Relaxed structures: I4/mmm In(001) on P6/mmm CoSn(10-10)

8 cells of In(001) on 4 of CoSn(10-10), with [010] along [1-213]; the film is strained by +1.8% and −2.0% in the plane and +0.4% along its normal. The learned potential PET-MAD placed the film on the substrate, for up to three pairs of terminations. DFT then relaxed up to 6 Å on each side of the interface, with the rest of the substrate held and the rest of the film rigid, and the same atoms of each slab alone.

The interface (Co36In40Sn36), relaxed in r2SCAN+rVV10:
112
Lattice="4.1743 5.2309 0 -8.3486 10.4619 0 0 0 38.4" pbc="T T F"
Sn -2.09 5.23 7.35
Sn 2.084 5.23 7.35
Sn -6.265 10.461 7.35
Sn -2.09 10.461 7.35
Co -0.002 1.232 8.283
Co -0.004 3.998 8.282
Co -4.177 6.463 8.283
Co -0.002 6.463 8.283
Co -4.178 9.229 8.282
Co -0.004 9.229 8.282
Co -4.177 11.694 8.283
Co -4.178 14.46 8.282
Sn 2.085 2.615 8.779
Sn -2.09 7.846 8.779
Sn 2.085 7.846 8.779
Sn -2.09 13.077 8.779
Co -0.002 2.618 10.389
Co -4.176 7.849 10.389
Co -0.002 7.849 10.389
Co -4.176 13.08 10.389
Sn -4.169 5.232 10.476
Sn 0.006 5.232 10.476
Sn -8.343 10.463 10.476
Sn -4.169 10.463 10.476
Sn -2.088 2.616 11.888
Sn 2.086 2.616 11.888
Sn -6.262 7.847 11.888
Sn -2.088 7.847 11.888
Co 0 1.308 12.68
Co 0 3.923 12.68
Co -4.174 6.539 12.68
Co 0 6.539 12.68
Co -4.174 9.154 12.68
Co 0 9.154 12.68
Co -4.174 11.77 12.68
Co -4.174 14.385 12.68
Sn -2.087 5.231 13.435
Sn 2.087 5.231 13.435
Sn -6.261 10.462 13.435
Sn -2.087 10.462 13.435
Sn 0.005 2.614 14.915
Co -4.173 5.232 14.947
Co 0.004 5.229 14.947
Sn -4.176 7.849 14.914
Sn 0.001 7.845 14.913
Co -8.345 10.459 14.95
Sn -4.17 13.079 14.918
Co -4.173 10.465 14.95
Sn 2.093 5.244 16.464
Sn -2.084 5.25 16.459
Sn -6.255 10.482 16.469
Sn -2.084 10.487 16.46
Co 0.008 1.344 17.165
Co 0.005 3.893 17.164
Co -4.176 6.582 17.161
Co 0.004 6.572 17.163
Co -4.172 9.128 17.166
Co 0.003 9.126 17.159
Co -4.163 11.812 17.171
Co -4.164 14.357 17.172
Sn -2.083 2.646 18.011
Sn 2.097 2.649 18.041
Sn -2.082 7.878 18.015
Sn -6.253 7.883 18.059
Sn -4.122 10.419 19.347
Sn 0.008 10.425 19.332
Sn -0.007 5.169 19.354
Sn -4.166 15.643 19.359
Co 0.002 2.564 19.506
Co -4.148 7.809 19.527
Co 0.002 7.796 19.504
Co -4.167 13.04 19.543
In -2.101 6.762 20.914
In 2.072 6.832 20.909
In -6.21 11.885 20.915
In -2.061 12.023 20.998
In 0.185 3.423 21.926
In -4.154 8.819 21.917
In -0.125 8.835 21.866
In -4.273 13.993 21.96
In -1.054 5.672 23.485
In 2.057 4.997 23.552
In -7.535 11.339 23.632
In -2.178 2.78 23.816
In -4.186 5.914 23.795
In -4.41 11.149 23.752
In -6.361 8.116 24.064
In -2.083 8.655 24.129
In -0.999 1.794 26.315
In 1.088 4.41 26.315
In -1.521 6.372 26.315
In -4.13 8.333 26.315
In 0.566 8.987 26.315
In -6.739 10.295 26.315
In -2.043 10.949 26.315
In -4.652 12.91 26.315
In 1.35 2.116 28.683
In -1.259 4.078 28.683
In 3.437 4.731 28.683
In -3.868 6.039 28.683
In 0.828 6.693 28.683
In -1.781 8.655 28.683
In -4.39 10.616 28.683
In -2.303 13.232 28.683
In -0.998 1.793 31.051
In 1.089 4.409 31.051
In -1.52 6.37 31.051
In -4.129 8.332 31.051
In 0.568 8.986 31.051
In -6.737 10.293 31.051
In -2.041 10.947 31.051
In -4.65 12.909 31.051

The strained slab of I4/mmm In(001) alone (In40), relaxed in r2SCAN+rVV10:
40
Lattice="4.1743 5.2309 0 -8.3486 10.4619 0 0 0 23.04" pbc="T T F"
In -0.98 1.726 6.737
In 1.107 4.341 6.737
In -1.502 6.303 6.737
In -4.111 8.265 6.737
In 0.585 8.918 6.737
In -6.72 10.226 6.737
In -2.024 10.88 6.737
In -4.633 12.842 6.737
In 1.368 2.053 9.107
In -1.241 4.014 9.107
In 3.455 4.668 9.107
In -3.85 5.976 9.107
In 0.846 6.63 9.107
In -1.763 8.591 9.107
In -4.372 10.553 9.107
In -2.285 13.169 9.107
In -0.977 1.725 11.505
In 1.111 4.34 11.505
In -1.498 6.302 11.505
In -4.107 8.264 11.505
In 0.589 8.918 11.505
In -6.716 10.225 11.505
In -2.02 10.879 11.505
In -4.629 12.841 11.505
In 1.373 2.047 13.873
In -1.236 4.008 13.873
In 3.46 4.662 13.873
In -3.845 5.97 13.873
In 0.851 6.624 13.873
In -1.758 8.585 13.873
In -4.367 10.547 13.873
In -2.28 13.162 13.873
In -0.975 1.724 16.241
In 1.112 4.339 16.241
In -1.497 6.301 16.241
In -4.106 8.262 16.241
In 0.59 8.916 16.241
In -6.715 10.224 16.241
In -2.019 10.878 16.241
In -4.628 12.839 16.241

The interface (Co36In40Sn36), relaxed in r2SCAN+rVV10:
112
Lattice="4.1743 5.2309 0 -8.3486 10.4619 0 0 0 38.4" pbc="T T F"
Co -0.004 0.004 7.245
Sn 0 2.62 7.221
Co -4.178 5.235 7.245
Co -0.004 5.235 7.245
Sn -4.174 7.851 7.221
Sn 0 7.851 7.221
Co -4.178 10.466 7.245
Sn -4.174 13.082 7.221
Sn -2.091 5.232 8.545
Sn 2.084 5.232 8.545
Sn -6.265 10.463 8.545
Sn -2.091 10.463 8.545
Co -0.001 1.281 9.459
Co -0.003 3.953 9.459
Co -4.175 6.512 9.459
Co -0.001 6.512 9.459
Co -4.177 9.183 9.459
Co -0.003 9.183 9.459
Co -4.175 11.743 9.459
Co -4.177 14.414 9.459
Sn -2.088 2.617 10.165
Sn 2.086 2.617 10.165
Sn -6.263 7.848 10.165
Sn -2.088 7.848 10.165
Co 0 2.619 11.695
Sn -4.17 5.233 11.705
Sn 0.004 5.233 11.705
Co -4.174 7.85 11.695
Co 0 7.85 11.695
Sn -8.345 10.464 11.705
Sn -4.17 10.464 11.705
Co -4.174 13.081 11.695
Sn -2.087 2.615 13.196
Sn 2.087 2.616 13.196
Sn -6.261 7.846 13.196
Sn -2.087 7.846 13.196
Co 0 1.308 13.951
Co 0 3.923 13.951
Co -4.174 6.539 13.951
Co 0 6.539 13.951
Co -4.174 9.154 13.951
Co 0 9.154 13.951
Co -4.174 11.77 13.951
Co -4.174 14.385 13.951
Sn -2.089 5.231 14.737
Sn 2.085 5.231 14.721
Sn -6.258 10.461 14.725
Sn -2.086 10.462 14.731
Sn -4.178 13.079 16.144
Sn -0.001 2.625 16.152
Co -4.174 5.239 16.241
Co -0.008 5.234 16.237
Sn -4.174 7.854 16.169
Sn 0 7.857 16.167
Co -8.343 10.465 16.227
Co -4.174 10.458 16.242
Sn -2.085 5.247 17.818
Sn 2.099 5.237 17.761
Sn -6.266 10.478 17.782
Sn -2.099 10.489 17.795
Co -0.01 1.408 18.395
Co 0.015 3.854 18.41
Co -4.181 6.632 18.405
Co 0.026 6.615 18.395
Co -4.178 9.101 18.45
Co -0.02 9.108 18.411
Co -4.192 11.87 18.387
Co -4.165 14.303 18.387
Sn 2.085 2.631 19.443
Sn 2.077 7.855 19.444
Sn -6.262 7.87 19.463
Sn -2.071 7.856 19.457
In 0.182 5.279 20.602
In -4.215 10.417 20.638
In -0.09 10.46 20.605
In -4.168 15.682 20.554
In -2.064 3.478 22.233
In -2.043 6.916 22.213
In -6.382 11.934 22.28
In -2.479 12.333 22.263
In 2.378 4.437 22.64
In -2.911 9.507 23.628
In -4.343 5.878 23.718
In -0.159 5.093 23.897
In -5.91 9.544 23.967
In -0.028 8.092 24.083
In -0.549 1.626 24.232
In -4.462 12.973 24.449
In 1.585 2.125 26.567
In -1.024 4.086 26.567
In 3.672 4.74 26.567
In -3.633 6.048 26.567
In 1.063 6.702 26.567
In -6.242 8.009 26.567
In -1.546 8.663 26.567
In -4.154 10.625 26.567
In -0.762 1.792 28.934
In 1.325 4.408 28.934
In -1.284 6.369 28.934
In -3.893 8.331 28.934
In 0.804 8.985 28.934
In -6.501 10.293 28.934
In -1.805 10.946 28.934
In -4.414 12.908 28.934
In 1.586 2.123 31.302
In -1.022 4.085 31.302
In 3.674 4.739 31.302
In -3.631 6.046 31.302
In 1.065 6.7 31.302
In -6.24 8.008 31.302
In -1.544 8.662 31.302
In -4.153 10.623 31.302
